Relaxed point defects in Ag2Ga2TeS3 (C2)

Each is one defect in a periodic cell, named by the atoms that it adds and removes. Nearby atoms may have rearranged, and its site needn't be the most stable one. Unless it was free, the lattice is the bulk crystal's, which may come from another functional.

One interstitial Ga atom (Ag12Ga13S18Te6, charge +1), relaxed in r2SCAN:
49
Lattice="3.3177 -8.698 5.3261 3.3177 8.698 5.3261 -5.4901 0 10.7671" pbc="T T T"
S 1.088 -1.704 3.864
S 1.156 4.134 3.867
Ag -0.821 -0.184 4.572
Te 3.35 1.182 5.402
Te 3.316 7.12 5.481
Ag 1.243 2.836 6.103
Ag 1.284 -2.824 6.163
S -0.542 1.121 6.764
Ga 3.855 -5.983 7.492
Ga 3.871 5.567 7.457
Ga 3.786 -0.19 7.559
S 1.975 -7.177 8.038
S 1.99 4.377 7.969
S 1.918 -1.368 8.132
Ga 0.114 5.597 8.396
Ga 0.087 -5.98 8.524
Ga 0.029 -0.151 8.595
S -1.467 3.986 8.802
S -1.647 -1.591 9.143
S 4.395 1.336 9.163
Ag 2.643 -2.984 9.959
Ag 2.611 2.962 9.978
Ag -3.417 0.03 10.053
Te 0.492 -4.586 10.632
Te 0.472 1.355 10.681
Te 0.325 6.883 10.692
Ga -2.067 4.981 11.195
Ag -1.49 -2.797 11.408
Ag 4.528 0.123 11.406
S 2.778 -1.593 12.128
S 2.793 4.2 12.204
Ag -1.339 2.674 12.326
S -3.317 1.195 12.397
Ga 1.036 -6.186 12.559
Ga 1.078 -0.156 12.703
Ga 1.096 5.587 12.85
S -0.823 -1.309 13.333
S -0.814 -7.268 13.394
S -0.641 4.479 13.879
Ga -2.642 -6.013 14.049
Ga -2.722 -0.246 14.106
Ga -2.661 5.657 14.22
Ag -0.295 -3.44 14.368
S 1.775 1.207 14.413
Ag 0.106 2.659 15.612
Te -2.138 -4.542 16.137
Ag 1.606 0.046 16.779
S 0.127 4.175 17.704
S -0.033 -1.672 17.813

One interstitial Ga atom (Ag12Ga13S18Te6, charge +2, atomic moments summing to 0.7 μB), loosely relaxed in r2SCAN:
49
Lattice="3.3177 -8.698 5.3261 3.3177 8.698 5.3261 -5.4901 0 10.7671" pbc="T T T"
S 1.058 -1.706 3.882
S 1.135 4.1 3.882
Ag -0.792 -0.124 4.593
Te 3.352 1.212 5.387
Te 3.333 7.095 5.492
Ag 1.334 -2.873 6.144
Ag 1.21 2.792 6.139
S -0.562 1.075 6.811
Ga 3.832 -6.001 7.493
Ga 3.764 -0.185 7.511
Ga 3.854 5.551 7.48
S 1.945 -7.188 8.033
S 1.992 4.336 7.994
S 1.949 -1.417 8.115
Ga 0.148 5.578 8.405
Ga 0.078 -5.982 8.566
Ga 0.053 -0.224 8.618
S -1.444 3.97 8.923
S -1.624 -1.669 9.189
S 4.418 1.291 9.154
Ag 2.676 -2.966 9.99
Ag -3.387 -0.028 10.045
Ag 2.64 2.906 9.996
Te 0.549 -4.61 10.683
Te 0.501 1.3 10.676
Te 0.284 6.881 10.716
Ag 4.533 0.097 11.403
Ag -1.437 -2.871 11.485
Ag -1.47 2.753 11.984
S 2.775 -1.6 12.175
S 2.821 4.182 12.212
S -3.354 1.178 12.379
Ga 1.047 -6.202 12.634
Ga 1.073 -0.155 12.737
Ga 1.135 5.567 12.854
S -0.805 -7.278 13.438
S -0.847 -1.286 13.351
S -0.754 4.442 13.633
Ga -2.643 -6.021 14.057
Ga -2.76 -0.228 14.112
Ag -0.236 -3.41 14.305
Ga -2.701 5.627 14.265
S 1.698 1.268 14.427
Ag 0.006 2.837 15.519
Te -2.066 -4.532 16.133
Ga 1.254 -3.399 16.483
Ag 1.623 0.219 16.736
S 0.106 4.161 17.708
S 0.069 -1.635 17.846

S in place of one Ag atom (Ag11Ga12S19Te6, charge +1), loosely relaxed in r2SCAN:
48
Lattice="3.3177 -8.698 5.3261 3.3177 8.698 5.3261 -5.4901 0 10.7671" pbc="T T T"
S 0.969 -1.704 3.623
S 1.108 4.112 3.665
Te 3.182 1.163 5.254
S -0.923 0.209 5.458
Ag 1.222 -2.868 5.86
Ag 1.144 2.911 5.994
S -0.619 1.17 7.24
Ga 3.761 -6.083 7.342
Ga 3.86 5.506 7.306
Ga 3.792 -0.223 7.351
S 1.932 -7.329 7.865
S 1.977 -1.539 7.944
S 1.951 4.314 7.959
Ga 0.189 5.625 8.515
Ga 0.161 -6.121 8.576
Ga 0.21 -0.454 8.838
S 4.359 1.268 9.01
S -1.544 4.258 9.245
S -1.635 -1.704 9.299
Ag 2.799 -2.82 9.991
Ag -3.462 -0.017 10.048
Ag 2.707 3.022 10.021
Te 0.757 -4.643 10.665
Te 0.677 1.207 10.733
Te 0.621 7.115 10.863
Ag 4.547 0.002 11.196
Ag -1.49 2.785 11.415
Ag -1.382 -3.087 11.496
S 2.801 -1.6 12.273
S -3.286 1.218 12.271
S 2.862 4.161 12.31
Ga 0.976 -5.855 12.914
Ga 1.034 -0.23 12.864
Ga 1.174 5.53 12.944
S -0.777 4.38 13.282
S -0.786 -7.199 13.437
S -0.833 -1.453 13.374
Ga -2.774 -0.312 13.929
Ga -2.668 5.551 13.907
Ga -2.704 -6.03 13.955
S 1.67 1.265 14.495
Ag -0.214 2.847 15.257
Ag -0.113 -2.86 15.357
Te -2.174 -4.597 16.031
Te -2.208 6.945 16.009
Ag 1.756 0.118 16.768
S 0.052 4.05 17.529
S 0.057 -1.62 17.589

S in place of one Ga atom (Ag12Ga11S19Te6, charge +3), loosely relaxed in r2SCAN:
48
Lattice="3.3177 -8.698 5.3261 3.3177 8.698 5.3261 -5.4901 0 10.7671" pbc="T T T"
S 1.087 -1.742 3.932
S 1.228 4.513 4.102
Ag -0.696 -0.033 4.686
Ag 1.275 2.915 6
Ag 1.493 -3.11 6.09
S -0.479 1.271 6.874
S 3.697 -6.402 7.546
Ga 3.786 -0.153 7.458
Ga 3.814 5.551 7.513
S 1.901 -7.481 7.872
S 1.937 -1.398 7.977
S 1.914 4.368 8.01
Ga 0.051 -6.002 8.555
Ga 0.056 -0.236 8.557
Ga 0.053 5.568 8.592
S -1.672 -1.669 9.087
S -1.682 4.155 9.136
S 4.393 1.3 9.157
Ag -3.375 0.078 9.946
Ag 2.647 -2.748 10.006
Ag 2.517 2.891 9.971
Te 0.616 -4.58 10.637
Te 0.418 1.219 10.693
Te 0.506 7.028 10.685
Ag 4.508 -0.226 11.208
Ag -1.538 -2.931 11.314
Ag -1.687 2.819 11.456
S 2.839 4.136 12.185
S 2.723 -1.63 12.254
S -3.494 1.099 12.343
Ga 1.076 5.537 12.73
Ga 1.097 -6.003 12.754
Ga 0.986 -0.198 12.779
S -0.786 -7.236 13.322
S -0.858 -1.48 13.351
S -0.781 4.308 13.362
Ga -2.539 5.64 13.972
Ga -2.622 -6.049 14.057
Ga -2.684 -0.349 14.156
S 1.682 1.261 14.44
Ag 0.025 -2.708 15.392
Ag 0.071 3.031 15.458
Te -2.07 1.278 16.061
Te -2.026 7.026 16.14
Te -1.874 -4.721 16.269
Ag 1.697 0.026 16.701
S 0.026 -1.608 17.663
S 0.083 4.171 17.76

S in place of one Ga atom (Ag12Ga11S19Te6, charge +1), loosely relaxed in r2SCAN:
48
Lattice="3.3177 -8.698 5.3261 3.3177 8.698 5.3261 -5.4901 0 10.7671" pbc="T T T"
S 0.496 2.262 2.156
S 1.085 -1.712 3.878
Ag -0.707 0.031 4.641
Te 3.279 1.274 5.287
Ag 1.211 3.071 5.908
Ag 1.398 -3.048 6.07
S -0.495 1.275 6.904
Ga 3.788 -0.182 7.384
Ga 3.8 5.555 7.483
S 1.803 -7.494 7.853
S 1.94 -1.406 7.978
S 1.917 4.345 8.013
Ga 0.075 -6.046 8.584
Ga 0.062 -0.227 8.556
Ga 0.072 5.546 8.657
S 4.375 -4.263 9.136
S -1.598 -1.71 9.143
S 4.367 1.283 9.086
S -1.678 4.136 9.158
Ag -3.348 -0.032 9.884
Ag 2.563 2.896 10.006
Ag 2.769 -2.588 10.067
Te 0.731 -4.597 10.63
Te 0.491 1.17 10.72
Te 0.557 7.002 10.731
Ag 4.414 -0.226 11.132
Ag -1.404 -3.012 11.395
Ag -1.51 2.917 11.449
S -3.306 1.122 12.227
S 2.808 4.126 12.236
S 2.709 -1.644 12.372
Ga 1.083 -6.018 12.764
Ga 1.067 5.538 12.801
Ga 0.994 -0.213 12.855
S -0.786 -7.232 13.341
S -0.845 -1.496 13.405
S -0.816 4.362 13.424
Ga -2.638 -6.076 14.046
Ga -2.684 -0.313 14.077
Ga -2.64 5.646 14.052
S 1.613 1.306 14.478
Ag -0.002 -2.785 15.445
Ag -0.087 3.006 15.484
Te -2.061 7.047 16.159
Te -1.977 -4.747 16.265
Ag 1.788 0.047 16.677
S 0.064 -1.577 17.674
S 0.092 4.174 17.772

S in place of one Ga atom (Ag12Ga11S19Te6, charge +2, atomic moments summing to 0.7 μB), loosely relaxed in r2SCAN:
48
Lattice="3.3177 -8.698 5.3261 3.3177 8.698 5.3261 -5.4901 0 10.7671" pbc="T T T"
S 1.089 -1.732 3.929
S 1.227 4.448 4.057
Ag -0.696 -0.016 4.669
Ag 1.267 2.91 6.022
Ag 1.479 -3.111 6.093
S -0.511 1.27 6.89
Ga 3.798 -0.163 7.437
S 3.677 -6.388 7.546
Ga 3.811 5.562 7.509
S 1.873 -7.493 7.853
S 1.936 -1.389 7.969
S 1.916 4.369 8.012
Ga 0.043 -6.016 8.562
Ga 0.052 -0.234 8.551
Ga 0.052 5.564 8.597
S -1.646 -1.689 9.09
S 4.384 1.292 9.146
S -1.692 4.154 9.133
Ag -3.313 0.082 9.943
Ag 2.701 -2.721 9.983
Ag 2.524 2.876 9.975
Te 0.652 -4.587 10.615
Te 0.416 1.204 10.698
Te 0.512 7.019 10.683
Ag 4.495 -0.254 11.171
Ag -1.504 -2.96 11.33
Ag -1.671 2.844 11.436
S 2.828 4.128 12.191
S 2.711 -1.64 12.27
S -3.475 1.139 12.356
Ga 1.071 -5.999 12.745
Ga 1.071 5.539 12.736
Ga 0.987 -0.208 12.795
S -0.79 -7.234 13.334
S -0.868 -1.478 13.363
S -0.789 4.325 13.363
Ga -2.555 5.646 14.023
Ga -2.631 -6.057 14.054
Ga -2.69 -0.326 14.156
S 1.658 1.267 14.445
Ag 0.034 -2.698 15.407
Ag 0.027 3.056 15.445
Te -2.085 1.278 16.073
Te -1.994 7.044 16.151
Te -1.896 -4.728 16.251
Ag 1.74 0.032 16.697
S 0.04 -1.602 17.688
S 0.08 4.17 17.772

Te in place of one Ag atom (Ag11Ga12S18Te7, charge +3), relaxed in r2SCAN:
48
Lattice="3.3177 -8.698 5.3261 3.3177 8.698 5.3261 -5.4901 0 10.7671" pbc="T T T"
S 1.161 -1.84 3.474
S 1.1 4.179 3.662
Te -0.156 -0.218 5.084
Te 3.269 6.979 5.248
Te 3.213 -4.557 5.301
Te 3.014 1.177 5.275
Ag 1.34 -2.58 5.863
Ag 0.973 3.102 5.972
S -0.39 -4.488 6.985
S -0.557 1.265 7.193
Ga 3.682 5.324 7.158
Ga 3.744 -6.032 7.404
Ga 3.802 -0.23 7.371
S 1.915 -7.282 8.006
S 1.983 -1.527 8.048
S 1.896 4.232 8.045
Ga 0.073 -6.044 8.649
Ga 0.107 5.556 8.555
Ga 0.142 -0.338 8.809
S 4.341 1.24 9.054
S -1.644 4.213 9.226
S -1.635 -1.7 9.253
Ag -3.409 -0.059 10.026
Ag 2.768 -2.857 10.089
Ag 2.697 2.952 10.119
Te 0.66 -4.587 10.722
Te 0.647 1.207 10.78
Te 0.658 7.038 10.782
Ag 4.571 0.039 11.314
Ag -1.487 2.831 11.389
Ag -1.503 -3.029 11.474
S -3.324 1.264 12.225
S 2.837 -1.614 12.312
Ga 0.948 -5.926 12.891
Ga 1.065 -0.254 12.861
Ga 1.153 5.499 12.935
S -0.799 4.362 13.305
S -0.806 -1.487 13.378
S -0.828 -7.204 13.495
Ga -2.614 -0.204 13.83
Ga -2.658 5.599 13.881
Ga -2.765 -6.045 13.954
S 1.635 1.25 14.516
Ag -0.253 2.812 15.26
Ag -0.153 -2.91 15.403
Ag 1.87 0.14 16.776
S 0.001 4.01 17.507
S 0.095 -1.575 17.55

Te in place of one Ag atom (Ag11Ga12S18Te7, charge +1), loosely relaxed in r2SCAN:
48
Lattice="3.3177 -8.698 5.3261 3.3177 8.698 5.3261 -5.4901 0 10.7671" pbc="T T T"
S 1.022 -1.761 3.611
S 1.07 4.113 3.679
Te -1.032 0.536 5.094
Te 3.236 1.165 5.253
Ag 1.228 -2.866 5.876
Ag 1.148 2.875 5.944
Ga 3.818 -6.059 7.312
Ga 3.882 5.452 7.307
Ga 3.778 -0.22 7.374
S -0.494 1.361 7.384
S 1.895 -7.279 7.757
S 1.942 -1.509 7.942
S 1.965 4.285 7.94
Ga 0.175 5.549 8.535
Ga 0.117 -6.067 8.609
Ga 0.182 -0.395 8.839
S 4.36 1.255 9.039
S -1.643 -1.687 9.277
S -1.61 4.283 9.285
Ag 2.758 -2.764 9.985
Ag 2.697 3.034 10.016
Ag -3.444 0.005 10.061
Te 0.753 -4.625 10.706
Te 0.719 1.182 10.788
Te 0.527 6.97 10.799
Ag 4.511 -0.145 11.159
Ag -1.446 2.773 11.39
Ag -1.398 -3.071 11.475
S 2.792 -1.646 12.306
S -3.258 1.216 12.292
S 2.85 4.169 12.305
Ga 1.052 -0.248 12.902
Ga 1.152 5.529 12.943
Ga 0.998 -5.872 12.973
S -0.787 4.36 13.297
S -0.774 -7.235 13.422
S -0.829 -1.465 13.367
Ga -2.75 -0.328 13.946
Ga -2.671 5.529 13.935
Ga -2.681 -6.075 13.963
S 1.69 1.246 14.532
Ag -0.173 2.85 15.253
Ag -0.133 -2.796 15.391
Te -2.175 -4.59 16.018
Te -2.161 6.928 16.024
Ag 1.745 0.049 16.783
S 0.084 4.012 17.539
S 0.031 -1.639 17.64

Te in place of one Ag atom (Ag11Ga12S18Te7, charge +2, atomic moments summing to 0.7 μB), relaxed in r2SCAN:
48
Lattice="3.3177 -8.698 5.3261 3.3177 8.698 5.3261 -5.4901 0 10.7671" pbc="T T T"
S 1.222 -1.885 3.518
S 1.089 4.162 3.608
Te -0.098 -0.272 5.2
Te 3.212 6.993 5.238
Te 3.247 -4.573 5.278
Te 2.98 1.147 5.266
Ag 1.019 3.182 5.943
Ag 1.28 -2.76 6.021
S -0.507 1.299 7.231
Ga 3.723 5.392 7.177
Ga 3.72 -6.068 7.355
Ga 3.787 -0.231 7.371
S 1.887 -7.276 7.968
S 1.918 4.275 8.029
S 2.019 -1.51 8.125
Ga 0.083 -6.049 8.632
Ga 0.121 5.58 8.567
Ga 0.158 -0.331 8.823
S 4.361 1.275 9.005
S -1.638 -1.687 9.243
S -1.624 4.225 9.221
Ag -3.45 -0.076 10.019
Ag 2.79 -2.904 10.127
Ag 2.685 2.938 10.072
Te 0.658 -4.595 10.716
Te 0.627 1.223 10.796
Te 0.654 7.042 10.782
Ag 4.521 0.108 11.266
Ag -1.52 2.839 11.403
Ag -1.486 -3.018 11.467
S -3.329 1.231 12.225
S 2.843 -1.597 12.318
S 2.858 4.182 12.302
Ga 0.984 -5.926 12.888
Ga 1.072 -0.24 12.866
Ga 1.123 5.524 12.918
S -0.815 4.369 13.317
S -0.786 -1.481 13.376
S -0.806 -7.203 13.462
Ga -2.639 -0.252 13.821
Ga -2.724 -6.019 13.93
Ga -2.677 5.599 13.872
S 1.626 1.268 14.518
Ag -0.294 2.791 15.265
Ag -0.132 -2.896 15.398
Ag 1.866 0.125 16.762
S 0.007 4.025 17.479
S 0.084 -1.565 17.551

Te in place of one Ga atom (Ag12Ga11S18Te7, charge +1), loosely relaxed in r2SCAN:
48
Lattice="3.3177 -8.698 5.3261 3.3177 8.698 5.3261 -5.4901 0 10.7671" pbc="T T T"
Te 0.532 2.348 2.5
S 1.097 -1.66 3.813
Ag -0.709 0.039 4.598
Ag 1.3 -3.006 6.005
Ag 1.227 2.989 5.968
S -0.512 1.249 6.89
Ga 3.782 -0.189 7.365
Ga 3.813 5.572 7.456
S 1.526 -7.515 7.893
S 1.932 -1.424 7.925
S 1.952 4.344 8.003
Ga -0.108 -6.075 8.622
Ga 0.084 -0.22 8.563
Ga 0.088 5.519 8.649
S 4.366 1.274 9.049
S 4.417 -4.18 9.232
S -1.586 -1.686 9.155
S -1.634 4.089 9.152
Ag -3.318 -0.002 9.89
Ag 2.61 -2.55 10.048
Ag 2.638 2.958 10.013
Te 0.696 -4.631 10.618
Te 0.623 1.148 10.705
Te 0.569 6.996 10.712
Ag 4.388 -0.214 11.105
Ag -1.393 -2.997 11.379
Ag -1.355 2.945 11.434
S -3.004 1.073 12.195
S 2.76 4.141 12.272
S -3.21 -4.504 12.437
S 2.723 -1.681 12.373
Ga 1.082 -6.029 12.761
Ga 1.065 5.587 12.808
Ga 1.001 -0.251 12.859
S -0.787 -7.238 13.336
S -0.767 -1.597 13.435
S -0.817 4.405 13.418
Ga -2.643 -6.09 14.017
Ga -2.577 -0.357 13.999
Ga -2.577 5.745 14.022
S 1.447 1.291 14.514
Ag -0.019 -2.947 15.475
Ag -0.194 3.086 15.499
Te -2.209 1.225 16.021
Te -2.077 -4.731 16.235
Te -2.067 7.097 16.157
Ag 1.812 0.026 16.676
S 0.059 -1.576 17.635

Ag in place of one S atom (Ag13Ga12S17Te6, charge +1), relaxed in r2SCAN:
48
Lattice="3.3177 -8.698 5.3261 3.3177 8.698 5.3261 -5.4901 0 10.7671" pbc="T T T"
S 1.118 -1.693 3.767
Ag -0.708 -0.053 4.552
Ag 1.234 -3.057 6.006
Ag 1.304 2.578 6.479
S -0.609 1.069 6.946
Ga 3.803 -0.195 7.35
Ga 3.853 -6.062 7.371
Ga 3.873 5.609 7.355
S 1.958 -7.296 7.932
S 1.939 -1.461 7.921
S 1.977 4.404 7.973
Ga 0.134 -6.057 8.583
Ga 0.038 -0.332 8.655
Ga 0.103 5.532 8.691
S 4.412 1.284 9.019
S -1.663 -1.762 9.241
S -1.63 4.117 9.152
Ag 3.845 -4.518 9.424
Ag -3.441 0.002 9.928
Ag 2.669 2.961 9.958
Ag 2.538 -2.071 10.192
Te 1.062 -4.621 10.595
Te 0.625 1.187 10.686
Te 0.591 6.963 10.769
Ag 4.612 -0.016 11.234
Ag -1.184 -3.049 11.404
Ag -1.516 2.794 11.396
S -3.301 1.153 12.248
S 2.749 4.111 12.285
S 2.866 -1.49 12.51
Ga 1.125 -6.049 12.811
Ga 1.053 -0.109 12.902
Ga 0.999 5.51 12.863
S -0.786 -7.223 13.285
S -0.911 4.306 13.339
S -0.768 -1.416 13.375
Ga -2.635 -6.026 13.937
Ga -2.679 -0.266 13.954
Ga -2.887 5.383 13.951
S 1.664 1.358 14.576
Ag -0.049 -2.826 15.35
Ag -0.106 3.062 15.382
Te -2.098 -4.607 16.043
Te -2.165 1.252 16.002
Te -2.188 6.931 15.981
Ag 1.774 -0.095 16.715
S 0.158 4.207 17.62
S -0.008 -1.674 17.652

Ag in place of one S atom (Ag13Ga12S17Te6, charge +3), loosely relaxed in r2SCAN:
48
Lattice="3.3177 -8.698 5.3261 3.3177 8.698 5.3261 -5.4901 0 10.7671" pbc="T T T"
S 1.098 -1.901 3.842
Ag -0.631 -0.31 4.706
Te 2.964 1.236 5.255
Te 3.371 -4.642 5.431
Te 2.808 6.847 5.432
Ag 1.321 -2.879 6.21
Ga 3.516 -6.732 6.846
S -0.671 1.044 6.929
Ag 1.155 2.631 6.881
Ga 3.734 -0.084 7.414
Ga 3.844 5.454 7.409
S 1.945 -1.362 8.1
S 1.964 4.438 8.195
S 1.929 -7.326 8.265
Ga 0.06 -5.965 8.597
Ga 0.104 5.733 8.55
Ga -0.01 -0.239 8.704
S 4.396 1.378 9.052
S -1.663 -1.744 9.218
Ag -3.782 -0.486 9.864
Ag 2.485 2.707 10.066
Ag 2.283 -2.502 10.241
Te 0.686 -4.635 10.684
Te 0.289 1.259 10.812
Te 0.426 7.047 10.767
Ag -1.175 3.835 11.157
Ag 4.535 0.46 11.375
Ag -1.313 -2.877 11.487
S -3.355 0.823 12.158
S 2.866 4.121 12.184
S 2.86 -1.362 12.326
Ga 1.024 -6.13 12.755
Ga 1.225 5.576 12.759
Ga 0.98 -0.177 12.877
Ag -1.566 2.161 13.268
S -0.828 -7.241 13.496
S -0.777 -1.5 13.539
S -0.748 4.565 13.527
Ga -2.07 6.372 13.823
Ga -2.641 -5.922 13.979
Ga -2.767 -0.471 14.019
S 1.663 -4.411 14.169
S 1.588 1.388 14.458
Ag 0.001 -3.005 15.475
Ag -0.196 2.606 15.692
Ag 1.749 0.282 16.698
S -0.007 -1.463 17.513
S 0.137 4.187 17.582

Ag in place of one S atom (Ag13Ga12S17Te6, charge -1), loosely relaxed in r2SCAN:
48
Lattice="3.3177 -8.698 5.3261 3.3177 8.698 5.3261 -5.4901 0 10.7671" pbc="T T T"
Ga 0.546 2.075 2.975
S 1.118 -1.696 3.819
S 1.094 4.281 3.804
Ag -0.469 0.336 4.524
Ag 1.305 -3.204 5.966
Ag 1.25 2.938 5.995
Ag 1.782 -6.616 6.696
S -0.517 1.296 7.001
Ga 3.741 -0.201 7.415
Ga 3.801 5.604 7.441
S 1.89 -1.467 7.936
S 1.936 4.37 8.014
Ga 0.094 -0.202 8.635
Ga 0.084 5.582 8.661
S 4.36 1.316 9.061
S -1.718 -1.495 9.212
S -1.665 4.18 9.195
Ag 2.523 -2.884 9.979
Ag -3.378 0.3 10.15
Ag 2.776 3.2 10.139
Te 0.566 -4.819 10.542
Te 0.708 7.209 10.597
Te 0.744 1.191 10.716
Ag 4.276 -0.402 10.989
Ag -1.435 -3.051 11.24
Ag -1.361 2.85 11.4
S 2.666 -1.734 12.296
S 2.641 4.31 12.402
S -3.069 1.265 12.462
Ga 1.06 -5.963 12.791
Ga 0.953 -0.279 12.846
Ga 1.02 5.817 12.786
S -0.823 -1.629 13.343
S -0.828 4.529 13.3
S -0.804 -7.212 13.357
Ga 3.295 2.294 13.688
Ga -2.643 -5.972 13.973
Ga -2.594 -0.351 13.98
Ga -2.683 5.648 14.026
S 1.396 1.21 14.506
Ag -0.216 3.095 15.297
Ag -0.125 -2.845 15.468
Te -2.164 1.181 16.06
Te -2.081 7.106 16.117
Te -2.024 -4.837 16.193
Ag 1.819 -0.022 16.726
S 0.015 4.173 17.623
S 0.021 -1.585 17.669

Ag in place of one S atom (Ag13Ga12S17Te6, charge -3), loosely relaxed in r2SCAN:
48
Lattice="3.3177 -8.698 5.3261 3.3177 8.698 5.3261 -5.4901 0 10.7671" pbc="T T T"
Ga 0.271 2.061 2.845
S 1.127 -1.683 3.763
S 1.079 4.3 3.797
Ag -0.506 0.213 4.55
Te 3.254 1.146 5.249
Te 3.193 7.232 5.387
Ag 1.237 -3.124 5.978
Ag 1.213 2.961 5.961
Ag 1.558 -5.909 6.766
S -0.495 1.273 7.03
Ga 3.761 -0.164 7.415
Ga 3.791 5.651 7.36
S 1.908 -1.436 7.981
S 1.957 4.378 7.988
Ga 0.076 5.57 8.635
Ga 0.085 -0.197 8.675
Ga 0.744 -7.41 8.791
S 4.402 1.357 9.009
S -1.727 -1.528 9.192
S -1.63 4.139 9.167
Ag 2.461 -2.977 9.994
Ag -3.466 0.184 10.078
Ag 2.747 3.251 10.135
Te 0.577 -4.972 10.413
Te 0.761 1.212 10.738
Te 0.642 7.064 10.684
Ag -1.332 -3.106 11.17
Ag -1.372 2.858 11.48
Ag 4.354 0.165 11.701
S 2.701 -1.749 12.251
S -3.178 1.261 12.364
S 2.685 4.254 12.459
Ga 1.07 -5.957 12.721
Ga 1.018 5.679 12.804
Ga 1.006 -0.281 12.869
S -0.832 -1.592 13.233
S -0.814 -7.184 13.321
S -0.875 4.505 13.423
Ga -2.667 -5.908 13.882
Ga -2.618 -0.313 13.873
Ga -2.741 5.693 14.084
S 1.515 1.153 14.499
Ag -0.036 -2.753 15.349
Ag -0.189 2.894 15.258
Te -1.974 -4.612 15.968
Ag 1.796 -0.041 16.71
S -0.001 4.224 17.487
S 0.007 -1.589 17.664

Ag in place of one S atom (Ag13Ga12S17Te6, charge +2, atomic moments summing to 0.7 μB), relaxed in r2SCAN:
48
Lattice="3.3177 -8.698 5.3261 3.3177 8.698 5.3261 -5.4901 0 10.7671" pbc="T T T"
S 1.1 -1.896 3.849
Ag -0.636 -0.326 4.737
Te 2.926 1.313 5.234
Te 2.687 6.628 5.302
Te 3.347 -4.658 5.46
Ag 1.328 -2.864 6.226
Ga 3.481 -6.806 6.805
Ag 1.132 2.682 6.877
S -0.672 1.045 6.971
Ga 3.719 -0.052 7.374
Ga 3.785 5.523 7.368
S 1.942 -1.337 8.101
S 1.964 4.438 8.245
S 1.924 -7.356 8.273
Ga 0.067 -5.981 8.613
Ga 0.115 5.739 8.586
Ga -0.019 -0.273 8.736
S 4.395 1.358 9.066
S -1.642 -1.789 9.233
Ag -3.777 -0.435 9.925
Ag 2.493 2.67 10.079
Ag 2.437 -2.511 10.21
Te 0.746 -4.6 10.681
Te 0.28 1.264 10.821
Te 0.414 7.038 10.824
Ag -1.229 3.882 11.163
Ag 4.71 0.268 11.383
Ag -1.307 -2.922 11.514
S -3.378 0.787 12.168
S 2.894 4.095 12.188
S 2.851 -1.369 12.357
Ga 1.018 -6.116 12.76
Ga 1.208 5.492 12.795
Ga 0.981 -0.169 12.885
Ag -1.557 2.147 13.236
S -0.85 -7.203 13.479
S -0.783 -1.497 13.535
S -0.756 4.525 13.52
Ga -1.719 6.706 13.613
Ga -2.676 -5.906 13.992
Ga -2.763 -0.461 14.052
S 1.65 -4.397 14.175
S 1.591 1.387 14.479
Ag -0.034 -3.009 15.475
Ag -0.225 2.731 15.62
Ag 1.666 0.26 16.715
S -0.123 -1.472 17.477
S 0.101 4.208 17.608

Ag in place of one S atom (Ag13Ga12S17Te6, charge -2, atomic moments summing to 0.6 μB), loosely relaxed in r2SCAN:
48
Lattice="3.3177 -8.698 5.3261 3.3177 8.698 5.3261 -5.4901 0 10.7671" pbc="T T T"
Ga 0.413 2.081 2.908
S 1.09 -1.659 3.773
S 1.109 4.272 3.811
Ag -0.625 0.278 4.454
Te 3.194 7.203 5.39
Ag 1.273 -3.101 5.94
Ag 1.253 2.923 5.981
Ag 1.596 -5.924 6.778
S -0.506 1.276 6.995
Ga 3.759 -0.164 7.439
Ga 3.789 5.639 7.381
S 1.91 -1.437 7.971
S 1.95 4.367 7.993
Ga 0.097 -0.184 8.65
Ga 0.075 5.569 8.606
S 4.406 1.329 9.066
S -1.706 -1.516 9.192
S -1.648 4.161 9.167
Ag 2.452 -3.01 9.955
Ag -3.473 0.162 10.1
Ag 2.746 3.205 10.123
Te 0.548 -4.979 10.426
Te 0.644 7.121 10.626
Te 0.728 1.215 10.734
Ag -1.372 -3.108 11.171
Ag -1.386 2.873 11.471
Ag 4.342 0.148 11.707
S 2.695 -1.763 12.21
S -3.157 1.258 12.389
S 2.712 4.284 12.408
Ga 1.066 -5.969 12.742
Ga 0.98 -0.326 12.827
Ga 1.076 5.737 12.78
S -0.811 -7.194 13.348
S -0.851 -1.627 13.259
S -0.825 4.541 13.376
Ga -2.67 -5.936 13.92
Ga -2.619 -0.325 13.913
Ga 3.858 1.435 14.029
Ga -2.705 5.681 14.069
S 1.499 1.102 14.495
Ag -0.139 2.957 15.235
Ag -0.046 -2.749 15.388
Te -1.96 -4.684 16.046
Te -2.164 1.16 16.025
Ag 1.781 -0.042 16.764
S 0 4.204 17.539
S -0.003 -1.598 17.674

Ag in place of one Te atom (Ag13Ga12S18Te5, charge +1), loosely relaxed in r2SCAN:
48
Lattice="3.3177 -8.698 5.3261 3.3177 8.698 5.3261 -5.4901 0 10.7671" pbc="T T T"
S 1.093 4.111 3.648
S 1.154 -1.711 3.778
Ag -0.619 -0.004 4.653
Ag 3.31 -4.423 5.32
Ag 1.135 -2.685 6.045
Ag 1.189 2.929 5.976
S -0.535 1.241 6.95
Ga 3.767 -6.029 7.272
Ga 3.814 -0.192 7.439
Ga 3.774 5.505 7.438
S 1.959 -7.262 7.974
S 1.89 4.316 8.016
S 1.984 -1.447 8.054
Ga 0.103 -6.053 8.588
Ga 0.084 -0.24 8.617
Ga 0.041 5.552 8.634
S -1.609 -1.702 9.141
S 4.433 1.221 9.168
S -1.743 4.164 9.186
Ag 2.693 -2.963 10.006
Ag -3.389 -0.086 10.021
Ag 2.649 2.888 9.995
Te 0.57 -4.631 10.706
Te 0.566 1.19 10.708
Te 0.577 7.01 10.706
Ag -1.547 -2.96 11.408
Ag 4.546 -0.093 11.393
Ag -1.525 2.888 11.409
S -3.302 1.223 12.248
S 2.886 4.158 12.223
S 2.753 -1.701 12.268
Ga 1.042 -6.05 12.824
Ga 1.058 -0.242 12.796
Ga 1.104 5.55 12.777
S -0.813 -7.259 13.442
S -0.845 -1.443 13.361
S -0.745 4.311 13.389
Ga -2.671 -0.185 13.977
Ga -2.626 5.505 13.972
Ga -2.632 -6.036 14.138
S 1.681 1.237 14.461
Ag 0.006 -2.686 15.368
Ag -0.037 2.931 15.431
Te -2.169 1.239 16.091
Te -2.167 6.936 16.088
Ag 1.781 0.001 16.762
S 0.004 -1.704 17.637
S 0.051 4.108 17.763
